Relaxed structures from a DFT study of Cl substituting for Al at the metastable form of the Σ5 (310)[001] symmetric tilt grain boundary in θ-CuAl2

They can include metastable forms and reference structures, such as a clean host or a free molecule. Learned potentials proposed many of the starting structures, and made any amorphous part.

A periodic cell (Al111ClCu56), relaxed in r2SCAN with the first 24 atoms held:
168
Lattice="9.5995 0 0 -2.3999 9.4891 0 0 0 26.8257" pbc="T T T"
Al 3.6 2.923 0.104
Al 8.4 2.923 0.104
Al -1.199 8.609 0.603
Al 3.6 8.609 0.603
Al 1.2 2.203 1.254
Al 6 2.203 1.254
Cu 0.021 4.552 1.333
Cu 2.38 4.552 1.333
Cu 4.82 4.552 1.333
Cu 7.179 4.552 1.333
Al 3.6 0.436 1.421
Al 8.4 0.436 1.421
Al 1.2 6.786 1.358
Al 6 6.786 1.358
Al 1.2 6.831 25.486
Al 6 6.831 25.486
Al 1.2 3.562 25.773
Al 6 3.562 25.773
Cu 0.025 1.041 26.032
Cu 2.376 1.041 26.032
Cu 4.824 1.041 26.032
Cu 7.175 1.041 26.032
Al -1.199 5.928 26.422
Al 3.6 5.928 26.422
Al 3.587 2.866 2.871
Al 8.382 2.866 2.872
Al -1.202 6.113 2.871
Al 3.597 6.11 2.874
Cu -0.006 8.332 2.962
Cu 2.395 8.326 2.966
Cu 4.792 8.332 2.969
Cu 7.192 8.324 2.967
Al 1.182 0.989 3.523
Al 5.98 0.996 3.525
Al 1.191 4.288 3.547
Al 5.982 4.287 3.55
Al 1.184 6.748 4.612
Al 5.971 6.745 4.617
Al 3.582 0.354 4.697
Al 8.381 0.356 4.7
Cu -0.028 2.625 5.046
Cu 2.38 2.618 5.053
Cu 4.77 2.628 5.057
Cu 7.172 2.62 5.055
Al 3.576 4.871 5.291
Al 8.365 4.871 5.268
Al -1.216 8.057 5.253
Al 3.582 8.071 5.264
Al 1.159 0.964 6.526
Al 5.954 0.974 6.551
Al 1.164 4.215 6.628
Al 5.971 4.211 6.662
Cu -0.035 6.432 6.856
Cu 2.361 6.453 6.86
Cu 4.76 6.469 6.877
Cu 7.163 6.454 6.856
Al 1.162 8.683 7.112
Al 5.948 8.704 7.122
Al 3.562 2.39 7.28
Al 8.361 2.419 7.261
Al 3.557 4.845 8.448
Al -1.239 8.066 8.383
Al 3.548 8.058 8.42
Al 8.331 4.829 8.456
Cu 2.359 0.749 8.732
Cu -0.054 0.774 8.736
Cu 4.726 0.759 8.758
Cu 7.129 0.83 8.8
Al 1.229 2.979 9.018
Al 5.809 3.041 9.098
Al 1.129 6.193 9.092
Al 5.967 6.274 9.076
Al 8.367 2.376 10.304
Al 1.109 8.619 10.316
Al 5.981 8.738 10.326
Cu 2.322 4.551 10.618
Cu -0.086 4.548 10.719
Cu 7.125 4.566 10.708
Cu 4.717 4.716 10.692
Al -1.143 6.88 10.721
Al 5.896 0.21 10.837
Al 3.393 6.86 10.775
Al 1.183 0.362 10.909
Al 5.914 6.528 11.818
Al 1.171 2.707 11.903
Al 1.173 5.964 12.315
Cl 4.616 1.896 12.599
Cu 2.315 8.345 12.617
Cu -0.041 8.378 12.629
Cu 7.146 8.508 12.643
Al 3.296 3.944 12.749
Al 5.962 3.94 12.727
Cu 4.748 8.601 12.66
Al 8.479 3.372 13.015
Al -1.315 6.389 13.332
Al 3.613 6.582 13.535
Al 8.361 0.837 14.12
Al 3.563 0.375 14.357
Al 5.989 7.144 14.582
Al 1.172 2.636 14.689
Cu 4.751 4.823 14.723
Cu -0.02 4.879 14.717
Al 1.111 7.145 14.697
Cu 7.171 4.834 14.759
Cu 2.338 4.903 14.77
Al -1.317 8.925 14.88
Al 3.64 8.937 14.962
Al 6.013 2.809 15.337
Al -1.239 6.541 16.273
Al 3.583 6.538 16.295
Cu -0.015 1.118 16.416
Cu 2.359 1.129 16.401
Al 3.502 3.345 16.363
Al 8.481 3.352 16.384
Cu 4.771 1.084 16.468
Cu 7.204 1.085 16.497
Al 1.166 8.435 16.947
Al 5.985 8.41 16.884
Al 1.162 5.163 16.982
Al 5.967 5.163 16.987
Al 1.189 2.71 18.086
Al 5.99 2.706 18.136
Al -1.233 9.096 18.136
Al 3.583 9.077 18.174
Cu 2.378 6.833 18.483
Cu 4.778 6.829 18.473
Cu 7.18 6.83 18.466
Cu -0.024 6.851 18.481
Al 3.577 1.408 18.734
Al 8.402 1.405 18.748
Al 3.572 4.593 18.742
Al 8.394 4.608 18.747
Al 1.191 8.5 19.98
Al 5.99 8.491 19.972
Al 1.185 5.269 20.091
Al 5.98 5.273 20.096
Cu -0.004 3.043 20.342
Cu 2.391 3.042 20.346
Cu 4.79 3.039 20.342
Cu 7.194 3.049 20.346
Al 1.196 0.807 20.552
Al 5.997 0.809 20.566
Al -1.216 7.1 20.696
Al 3.591 7.098 20.701
Al 3.594 1.464 21.91
Al 8.399 1.466 21.906
Al 3.603 4.696 21.914
Al 8.4 4.701 21.915
Cu -0.01 8.753 22.194
Cu 2.404 8.752 22.199
Cu 4.791 8.751 22.193
Cu 7.204 8.755 22.193
Al 1.2 6.514 22.47
Al 5.998 6.513 22.467
Al 1.194 3.36 22.588
Al 6 3.364 22.588
Al 1.201 0.929 23.764
Al 6 0.929 23.763
Al -1.199 7.282 23.889
Al 3.606 7.279 23.889
Al 3.605 2.7 24.248
Al 8.402 2.698 24.248
Cu -0.004 5.018 24.176
Cu 2.41 5.016 24.175
Cu 4.794 5.018 24.176
Cu 7.21 5.017 24.175
Al 5.998 9.146 24.348
Al 1.199 9.148 24.351

A periodic cell (Al111ClCu56), relaxed in r2SCAN with the first 24 atoms held:
168
Lattice="9.5995 0 0 -2.3999 9.4891 0 0 0 26.8257" pbc="T T T"
Al 3.6 2.923 0.104
Al 8.4 2.923 0.104
Al -1.199 8.609 0.603
Al 3.6 8.609 0.603
Al 1.2 2.203 1.254
Al 6 2.203 1.254
Cu 0.021 4.552 1.333
Cu 2.38 4.552 1.333
Cu 4.82 4.552 1.333
Cu 7.179 4.552 1.333
Al 3.6 0.436 1.421
Al 8.4 0.436 1.421
Al 1.2 6.786 1.358
Al 6 6.786 1.358
Al 1.2 6.831 25.486
Al 6 6.831 25.486
Al 1.2 3.562 25.773
Al 6 3.562 25.773
Cu 0.025 1.041 26.032
Cu 2.376 1.041 26.032
Cu 4.824 1.041 26.032
Cu 7.175 1.041 26.032
Al -1.199 5.928 26.422
Al 3.6 5.928 26.422
Al 3.585 2.869 2.87
Al 8.388 2.865 2.868
Al -1.204 6.11 2.874
Al 3.602 6.104 2.882
Cu -0.007 8.329 2.971
Cu 2.393 8.316 2.975
Cu 4.795 8.327 2.962
Cu 7.194 8.324 2.973
Al 1.183 0.991 3.522
Al 5.984 0.98 3.522
Al 1.187 4.286 3.549
Al 5.989 4.286 3.542
Al 1.172 6.741 4.626
Al 5.99 6.739 4.615
Al 3.585 0.344 4.706
Al 8.386 0.344 4.703
Cu 4.773 2.615 5.039
Cu 7.18 2.618 5.044
Cu -0.023 2.623 5.051
Cu 2.378 2.612 5.054
Al -1.214 4.878 5.282
Al 3.572 4.863 5.281
Al 3.585 8.048 5.256
Al -1.215 8.07 5.273
Al 5.958 0.955 6.517
Al 1.167 0.978 6.564
Al 5.966 4.228 6.602
Al 1.178 4.201 6.658
Cu 2.373 6.439 6.875
Cu 4.768 6.439 6.861
Cu -0.025 6.457 6.889
Cu 7.171 6.456 6.873
Al 1.166 8.686 7.128
Al 5.975 8.679 7.126
Al 8.367 2.388 7.236
Al 3.566 2.397 7.26
Al 8.366 4.829 8.424
Al -1.234 8.031 8.449
Al 3.574 8.038 8.411
Al 3.549 4.811 8.485
Cu 7.158 0.736 8.723
Cu 4.762 0.746 8.753
Cu -0.044 0.765 8.806
Cu 2.37 0.78 8.805
Al 5.887 3.023 8.951
Al 1.187 3.031 9.082
Al 5.938 6.149 9.096
Al 1.179 6.172 9.105
Al 8.297 2.442 10.087
Al 1.222 8.63 10.316
Al 5.93 8.553 10.325
Al 3.598 2.3 10.387
Cu 7.129 4.51 10.655
Cu -0.053 4.578 10.727
Al 1.155 0.128 10.835
Cu 2.357 4.505 10.804
Cu 4.735 4.505 10.764
Al -1.356 6.794 10.799
Al 3.647 6.838 10.75
Al 6.001 0.333 10.923
Al 1.119 6.429 11.893
Al 5.984 2.656 11.984
Al 5.991 5.944 12.349
Cu 7.13 8.325 12.602
Cu 4.775 8.36 12.642
Cu 2.365 8.472 12.648
Cu -0.019 8.561 12.659
Cl -0.117 1.859 12.765
Al 1.185 3.84 12.883
Al 8.111 3.958 12.857
Al 3.712 3.401 13.066
Al 3.499 6.366 13.374
Al -1.189 6.613 13.594
Al 3.575 0.837 14.114
Al 8.383 0.361 14.397
Al 1.211 7.147 14.611
Al 6.006 2.658 14.716
Al 5.908 7.154 14.721
Cu 2.36 4.782 14.797
Cu -0.021 4.875 14.756
Cu 4.787 4.883 14.774
Cu 7.155 4.927 14.84
Al 3.495 8.942 14.879
Al -1.128 8.984 14.959
Al 3.552 6.546 16.281
Al -1.206 6.582 16.317
Cu 4.793 1.13 16.409
Cu 7.187 1.16 16.405
Al 3.607 3.329 16.377
Al 8.441 3.337 16.35
Cu 0.005 1.091 16.478
Cu 2.398 1.123 16.461
Al 1.19 8.434 16.901
Al 1.163 5.169 16.968
Al 5.963 5.169 17.016
Al 5.977 8.453 16.968
Al 1.195 2.706 18.052
Al 5.997 2.71 18.073
Al 3.573 9.108 18.134
Al -1.203 9.09 18.166
Cu -0.017 6.837 18.488
Cu 2.38 6.841 18.474
Cu 7.183 6.836 18.498
Cu 4.775 6.859 18.484
Al 3.596 1.405 18.723
Al 8.39 1.407 18.724
Al 3.593 4.622 18.749
Al 8.377 4.603 18.742
Al 1.193 8.501 19.973
Al 5.99 8.503 19.986
Al 1.184 5.275 20.091
Al 5.983 5.274 20.101
Cu -0.004 3.041 20.321
Cu 2.392 3.048 20.32
Cu 4.794 3.043 20.33
Cu 7.192 3.044 20.338
Al 5.996 0.812 20.547
Al 1.198 0.816 20.564
Al -1.207 7.105 20.706
Al 3.587 7.1 20.702
Al 3.598 1.474 21.899
Al 8.397 1.473 21.905
Al 3.6 4.698 21.908
Al 8.404 4.694 21.908
Cu -0.007 8.76 22.192
Cu 2.405 8.761 22.195
Cu 4.788 8.76 22.197
Cu 7.204 8.759 22.201
Al 1.198 6.517 22.466
Al 5.996 6.518 22.47
Al 1.199 3.365 22.574
Al 5.997 3.363 22.582
Al 1.199 0.934 23.762
Al 6 0.934 23.764
Al -1.194 7.279 23.883
Al 3.599 7.276 23.88
Al 3.602 2.702 24.245
Al 8.406 2.701 24.246
Cu -0.005 5.017 24.174
Cu 2.41 5.016 24.171
Cu 4.795 5.018 24.175
Cu 7.21 5.017 24.174
Al 1.197 9.148 24.348
Al 5.997 9.15 24.352

A periodic cell (Al111ClCu56), relaxed in r2SCAN with the first 24 atoms held:
168
Lattice="9.5995 0 0 -2.3999 9.4891 0 0 0 26.8257" pbc="T T T"
Al 3.6 2.923 0.104
Al 8.4 2.923 0.104
Al -1.199 8.609 0.603
Al 3.6 8.609 0.603
Al 1.2 2.203 1.254
Al 6 2.203 1.254
Cu 0.021 4.552 1.333
Cu 2.38 4.552 1.333
Cu 4.82 4.552 1.333
Cu 7.179 4.552 1.333
Al 3.6 0.436 1.421
Al 8.4 0.436 1.421
Al 1.2 6.786 1.358
Al 6 6.786 1.358
Al 1.2 6.831 25.486
Al 6 6.831 25.486
Al 1.2 3.562 25.773
Al 6 3.562 25.773
Cu 0.025 1.041 26.032
Cu 2.376 1.041 26.032
Cu 4.824 1.041 26.032
Cu 7.175 1.041 26.032
Al -1.199 5.928 26.422
Al 3.6 5.928 26.422
Al 3.588 2.805 2.871
Al 8.387 2.814 2.866
Al -1.204 6.016 2.932
Al 3.595 6.011 2.932
Cu -0.003 8.232 2.982
Cu 2.392 8.225 2.988
Cu 4.795 8.221 2.984
Cu 7.193 8.223 2.991
Al 1.185 0.862 3.472
Al 5.988 0.858 3.467
Al 1.191 4.121 3.555
Al 5.985 4.124 3.562
Al 1.182 6.568 4.63
Al 8.385 0.149 4.732
Al 3.584 0.154 4.74
Al 5.984 6.566 4.677
Cu -0.025 2.404 5.043
Cu 7.181 2.391 5.041
Cu 2.38 2.397 5.058
Cu 4.776 2.39 5.057
Al 3.595 4.625 5.289
Al 8.362 4.628 5.292
Al -1.22 7.794 5.304
Al 3.59 7.786 5.303
Al 1.176 0.684 6.543
Al 5.961 0.677 6.543
Al 1.169 3.884 6.681
Al 5.978 3.853 6.694
Cu -0.018 6.094 6.897
Cu 2.363 6.088 6.897
Cu 4.776 6.078 6.984
Cu 7.165 6.087 6.98
Al 1.167 8.333 7.109
Al 5.97 8.321 7.105
Al 8.369 1.995 7.246
Al 3.569 1.966 7.269
Al 3.528 4.362 8.492
Al 8.396 4.367 8.486
Al -1.165 7.611 8.453
Al 3.503 7.607 8.452
Cu -0.046 0.341 8.709
Cu 7.175 0.335 8.707
Cu 2.387 0.31 8.813
Cu 4.741 0.304 8.811
Al 1.172 2.475 9.034
Al 5.965 2.463 9.059
Al 5.965 5.423 9.153
Al 1.165 5.639 9.185
Al 1.159 8.099 10.692
Al -1.421 9.033 10.735
Al 3.743 9.023 10.739
Al 8.346 1.417 10.787
Al 3.564 1.512 10.801
Cu -0.04 3.779 10.764
Cu 2.347 3.814 10.764
Cu 7.18 3.828 10.767
Cu 4.743 3.85 10.762
Al -1.044 6.066 10.755
Al 3.368 6.081 10.757
Cl 5.969 7.184 10.763
Al 1.17 2.265 12.402
Al 5.947 2.253 12.377
Al 5.959 5.302 12.396
Al 1.159 5.486 12.354
Cu 2.377 0.026 12.681
Cu 4.737 0.023 12.684
Cu 7.17 0.096 12.824
Cu 9.547 0.091 12.82
Al 3.527 4.015 13.012
Al 8.392 4.038 13.009
Al -1.197 7.311 13.112
Al 3.524 7.318 13.114
Al 3.557 1.599 14.277
Al 8.371 1.652 14.331
Al 1.16 7.917 14.357
Al 5.956 7.93 14.363
Cu -0.028 5.618 14.612
Cu 2.358 5.617 14.609
Cu 4.761 5.631 14.561
Cu 7.161 5.64 14.565
Al 1.171 3.36 14.894
Al 5.961 3.356 14.874
Al 1.182 0.166 14.984
Al 5.942 0.166 14.98
Al 3.572 4.022 16.231
Al 8.357 4.018 16.218
Al -1.229 7.206 16.17
Al 3.581 7.204 16.173
Cu -0.028 1.76 16.542
Cu 2.369 1.754 16.515
Cu 4.771 1.765 16.506
Cu 7.168 1.759 16.532
Al 1.174 5.74 16.842
Al 5.969 5.757 16.814
Al 1.176 8.975 16.799
Al 5.978 8.973 16.823
Al 1.178 0.104 18.12
Al 5.972 0.11 18.115
Al 1.189 3.328 18.098
Al 5.977 3.342 18.084
Cu -0.016 7.323 18.399
Cu 2.383 7.323 18.397
Cu 4.782 7.322 18.403
Cu 7.184 7.311 18.4
Al 3.581 1.87 18.741
Al -1.212 5.05 18.699
Al 3.588 5.056 18.702
Al 8.375 1.874 18.756
Al 1.193 8.922 19.931
Al 5.994 8.912 19.932
Al 1.189 5.693 20.006
Al 5.984 5.696 20.015
Cu -0.007 3.439 20.333
Cu 2.392 3.442 20.333
Cu 4.792 3.437 20.329
Cu 7.189 3.447 20.333
Al 1.202 1.168 20.583
Al 5.996 1.168 20.583
Al -1.207 7.409 20.628
Al 3.588 7.41 20.628
Al 3.596 1.748 21.859
Al 8.398 1.749 21.858
Al -1.199 5 21.926
Al 3.601 5.002 21.921
Cu -0.005 8.995 22.157
Cu 2.405 8.999 22.156
Cu 4.795 8.996 22.157
Cu 7.204 8.997 22.156
Al 1.2 6.731 22.489
Al 6 6.731 22.495
Al 1.195 3.533 22.575
Al 5.996 3.535 22.574
Al 1.201 1.085 23.762
Al 6 1.087 23.762
Al -1.198 7.441 23.872
Al 3.6 7.44 23.869
Cu -0.006 5.122 24.169
Cu 2.409 5.121 24.166
Cu 4.792 5.123 24.169
Cu 7.208 5.121 24.168
Al 3.601 2.804 24.259
Al 8.402 2.807 24.258
Al 1.201 9.186 24.329
Al 6 9.187 24.329

A periodic cell (Al111ClCu56), relaxed in r2SCAN with the first 24 atoms held:
168
Lattice="9.5995 0 0 -2.3999 9.4891 0 0 0 26.8257" pbc="T T T"
Al 3.6 2.923 0.104
Al 8.4 2.923 0.104
Al -1.199 8.609 0.603
Al 3.6 8.609 0.603
Al 1.2 2.203 1.254
Al 6 2.203 1.254
Cu 0.021 4.552 1.333
Cu 2.38 4.552 1.333
Cu 4.82 4.552 1.333
Cu 7.179 4.552 1.333
Al 3.6 0.436 1.421
Al 8.4 0.436 1.421
Al 1.2 6.786 1.358
Al 6 6.786 1.358
Al 1.2 6.831 25.486
Al 6 6.831 25.486
Al 1.2 3.562 25.773
Al 6 3.562 25.773
Cu 0.025 1.041 26.032
Cu 2.376 1.041 26.032
Cu 4.824 1.041 26.032
Cu 7.175 1.041 26.032
Al -1.199 5.928 26.422
Al 3.6 5.928 26.422
Al 3.584 2.867 2.872
Al 8.384 2.863 2.871
Al -1.204 6.112 2.874
Al 3.6 6.107 2.88
Cu -0.01 8.335 2.969
Cu 2.391 8.321 2.977
Cu 4.791 8.331 2.965
Cu 7.191 8.325 2.973
Al 1.177 0.992 3.526
Al 5.979 0.985 3.529
Al 1.184 4.285 3.55
Al 5.986 4.289 3.547
Al 1.169 6.749 4.619
Al 5.98 6.743 4.62
Al 3.58 0.347 4.716
Al 8.379 0.346 4.712
Cu 4.767 2.619 5.045
Cu -0.029 2.621 5.052
Cu 2.374 2.612 5.055
Cu 7.17 2.62 5.05
Al -1.226 4.879 5.283
Al 3.566 4.869 5.282
Al -1.224 8.08 5.272
Al 3.581 8.064 5.266
Al 5.949 0.963 6.545
Al 1.16 0.98 6.58
Al 1.171 4.212 6.645
Al 5.953 4.232 6.618
Cu -0.035 6.47 6.87
Cu 2.363 6.452 6.864
Cu 4.756 6.454 6.872
Cu 7.159 6.472 6.878
Al 1.159 8.689 7.149
Al 5.958 8.696 7.14
Al 8.361 2.371 7.24
Al 3.559 2.381 7.268
Al 8.341 4.832 8.379
Al 3.552 4.814 8.46
Al -1.245 8.022 8.469
Al 3.557 8.033 8.451
Cu 4.752 0.746 8.796
Cu 7.141 0.744 8.772
Cu -0.053 0.755 8.83
Cu 2.365 0.759 8.818
Al 1.191 3.006 9.047
Al 5.871 3.025 8.978
Al 1.188 6.178 9.099
Al 5.927 6.192 9.112
Al 8.293 2.457 10.103
Al 3.588 2.284 10.424
Al 1.223 8.572 10.363
Al 5.904 8.585 10.367
Cu 7.136 4.547 10.63
Cu -0.042 4.594 10.57
Cu 2.352 4.476 10.724
Cu 4.726 4.537 10.737
Al 3.531 6.811 10.801
Al 1.174 0.135 10.87
Al -1.213 6.797 10.852
Al 5.963 0.455 11.024
Al 5.962 2.849 12.127
Al 5.995 5.966 12.309
Al 1.121 5.795 12.4
Cu 7.134 8.338 12.617
Cu -0.009 8.44 12.646
Cu 2.343 8.385 12.619
Cu 4.771 8.405 12.633
Al 8.394 4.035 12.708
Cl -0.052 2.014 12.839
Al 3.394 3.452 12.94
Al 3.563 6.463 13.456
Al -1.22 6.608 13.638
Al 3.563 0.861 14.015
Al 8.368 0.396 14.328
Cu 2.348 4.848 14.705
Cu 4.787 4.821 14.67
Cu 7.159 4.826 14.712
Al 5.927 7.12 14.712
Al 1.203 7.217 14.673
Al 5.953 2.608 14.797
Cu -0.012 4.888 14.764
Al 3.483 8.949 14.868
Al 1.233 2.723 15.013
Al -1.144 8.949 14.96
Al 8.37 3.328 16.319
Al -1.213 6.529 16.324
Al 3.57 6.51 16.281
Cu -0.01 1.102 16.44
Cu 4.772 1.115 16.413
Cu 7.173 1.108 16.409
Al 3.633 3.36 16.358
Cu 2.395 1.119 16.455
Al 1.181 8.449 16.945
Al 5.982 8.434 16.943
Al 5.971 5.135 16.95
Al 1.19 5.166 16.975
Al 1.196 2.721 18.082
Al 5.988 2.701 18.071
Al 3.581 9.095 18.141
Al -1.221 9.088 18.159
Cu -0.014 6.836 18.491
Cu 2.39 6.835 18.474
Cu 4.785 6.839 18.47
Cu 7.184 6.82 18.476
Al 3.594 1.412 18.731
Al 8.39 1.408 18.718
Al 3.601 4.603 18.734
Al 8.386 4.582 18.715
Al 1.196 8.502 19.974
Al 5.998 8.498 19.97
Al 1.186 5.271 20.092
Al 5.99 5.263 20.085
Cu -0.004 3.038 20.327
Cu 2.396 3.049 20.328
Cu 4.799 3.042 20.334
Cu 7.196 3.038 20.329
Al 5.998 0.807 20.548
Al 1.201 0.81 20.557
Al -1.206 7.097 20.704
Al 3.593 7.103 20.694
Al 3.601 1.469 21.898
Al 8.399 1.468 21.904
Al 3.603 4.698 21.909
Al 8.403 4.691 21.908
Cu -0.006 8.755 22.192
Cu 2.408 8.757 22.193
Cu 4.794 8.755 22.19
Cu 7.207 8.754 22.193
Al 1.201 6.513 22.467
Al 6.002 6.511 22.461
Al 1.201 3.364 22.578
Al 5.998 3.361 22.58
Al 1.2 0.931 23.762
Al 6.002 0.93 23.762
Al -1.193 7.277 23.884
Al 3.605 7.276 23.879
Al 3.605 2.7 24.244
Al 8.406 2.7 24.246
Cu -0.004 5.016 24.175
Cu 2.412 5.015 24.172
Cu 4.797 5.017 24.174
Cu 7.211 5.014 24.171
Al 1.199 9.147 24.347
Al 6.001 9.147 24.348

A slab (Al111ClCu56), relaxed in r2SCAN with the first 24 atoms held:
168
Lattice="9.5995 0 0 -2.3999 9.4891 0 0 0 39.15" pbc="T T F"
Al 1.202 6.825 18.48
Al 6.001 6.825 18.48
Al 1.202 3.579 18.765
Al 6.001 3.579 18.765
Cu 0.028 1.049 19.015
Cu 2.376 1.049 19.015
Cu 4.827 1.049 19.015
Cu 7.175 1.049 19.015
Al -1.198 5.928 19.406
Al 3.602 5.928 19.406
Al 3.602 2.924 19.927
Al 8.401 2.924 19.927
Al -1.198 8.62 20.423
Al 3.602 8.62 20.423
Al 1.202 2.212 21.069
Al 6.001 2.212 21.069
Al 3.602 0.432 21.234
Al 8.401 0.432 21.234
Cu 0.023 4.559 21.152
Cu 2.381 4.559 21.152
Cu 4.822 4.559 21.152
Cu 7.181 4.559 21.152
Al 1.202 6.794 21.172
Al 6.001 6.794 21.172
Al -1.206 6.896 6.514
Al 3.594 6.895 6.513
Al 1.194 7.229 7.512
Al 5.992 7.23 7.512
Cu 2.393 5.013 7.648
Cu 7.193 5.013 7.649
Cu -0.007 5.013 7.652
Cu 4.793 5.013 7.653
Al 1.193 2.91 8.119
Al 5.993 2.91 8.121
Al -1.196 8.996 8.102
Al 3.604 8.996 8.101
Al 3.593 3.432 9.23
Al 8.393 3.431 9.229
Al -1.207 6.535 9.285
Al 3.593 6.536 9.285
Cu -0.002 1.213 9.483
Cu 2.393 1.216 9.485
Cu 4.798 1.213 9.483
Cu 7.192 1.216 9.485
Al 1.195 8.521 9.842
Al 5.995 8.521 9.843
Al 1.196 5.281 9.905
Al 5.995 5.281 9.906
Al 1.193 2.845 11.062
Al 5.993 2.845 11.063
Al -1.208 9.162 11.143
Al 3.592 9.162 11.143
Cu -0.006 6.916 11.445
Cu 2.395 6.916 11.448
Cu 4.794 6.916 11.445
Cu 7.195 6.916 11.447
Al 3.597 4.648 11.647
Al 8.396 4.648 11.646
Al 3.596 1.508 11.715
Al 8.396 1.508 11.714
Al 1.195 8.573 12.938
Al 5.995 8.573 12.938
Al 1.191 5.339 13.036
Al 5.991 5.339 13.035
Cu -0.005 3.11 13.312
Cu 2.39 3.112 13.309
Cu 4.795 3.111 13.313
Cu 7.19 3.112 13.308
Al 1.194 0.87 13.553
Al 5.994 0.871 13.552
Al -1.202 7.139 13.666
Al 3.599 7.139 13.666
Al 3.59 1.517 14.885
Al 8.388 1.518 14.885
Al 3.595 4.731 14.898
Al 8.395 4.732 14.897
Cu -0.009 8.787 15.168
Cu 2.403 8.787 15.166
Cu 4.791 8.788 15.167
Cu 7.203 8.787 15.166
Al 1.199 6.545 15.448
Al 6 6.545 15.447
Al 1.199 3.379 15.561
Al 5.999 3.38 15.56
Al 1.201 0.955 16.745
Al 6.002 0.955 16.744
Al -1.203 7.304 16.876
Al 3.597 7.305 16.874
Cu -0.005 5.031 17.147
Cu 2.408 5.032 17.148
Cu 4.794 5.031 17.147
Cu 7.207 5.031 17.147
Al 3.603 2.717 17.242
Al 8.405 2.716 17.243
Al 1.201 9.153 17.329
Al 6.001 9.153 17.329
Al 3.601 2.855 22.689
Al 8.401 2.856 22.687
Al -1.198 6.101 22.705
Al 3.603 6.099 22.704
Cu 0.003 8.32 22.799
Cu 2.403 8.317 22.796
Cu 4.803 8.317 22.805
Cu 7.202 8.319 22.795
Al 1.203 0.986 23.333
Al 6.001 0.984 23.334
Al 1.199 4.268 23.368
Al 5.999 4.267 23.368
Al 3.602 0.332 24.543
Al 8.405 0.333 24.544
Al 1.199 6.726 24.454
Al 6.004 6.722 24.459
Cu -0.001 2.597 24.875
Cu 2.402 2.598 24.881
Cu 4.801 2.595 24.873
Cu 7.203 2.595 24.873
Al -1.203 4.856 25.11
Al 3.598 4.852 25.113
Al -1.2 8.045 25.102
Al 3.599 8.048 25.097
Al 1.208 0.942 26.393
Al 5.998 0.941 26.393
Al 1.2 4.189 26.481
Al 6.002 4.189 26.471
Cu -0.001 6.434 26.711
Cu 2.4 6.44 26.704
Cu 4.795 6.436 26.703
Cu 7.199 6.433 26.726
Al 1.197 8.666 26.988
Al 5.991 8.663 26.98
Al 3.604 2.343 27.096
Al 8.397 2.34 27.093
Al -1.205 4.776 28.263
Al 3.603 4.785 28.253
Al -1.196 7.952 28.396
Al 3.596 7.966 28.376
Cu 0.004 0.698 28.596
Cu 2.401 0.723 28.644
Cu 4.801 0.719 28.626
Cu 7.185 0.721 28.633
Al 1.207 2.954 28.861
Al 5.994 2.968 28.858
Al 1.186 6.112 28.944
Al 5.995 6.108 28.949
Al 1.198 8.548 30.117
Al 5.97 8.555 30.112
Al 8.411 2.262 30.162
Al 3.626 2.293 30.26
Cu -0.021 4.49 30.514
Cu 2.402 4.497 30.482
Cu 4.785 4.501 30.48
Cu 7.186 4.471 30.561
Al 1.188 0.291 30.849
Al -1.211 6.72 30.804
Al 3.576 6.709 30.786
Al 5.954 0.441 30.909
Al 1.256 2.778 31.875
Al 1.195 6.131 31.928
Al 5.968 6.164 31.904
Al 5.858 2.87 32.057
Cu 2.37 8.257 32.341
Cu 4.778 8.285 32.333
Cu -0.002 8.243 32.382
Cu 7.169 8.246 32.358
Al 8.415 0.914 32.545
Al 3.566 0.923 32.582
Al 8.414 3.561 32.624
Cl 4.607 2.533 34.01
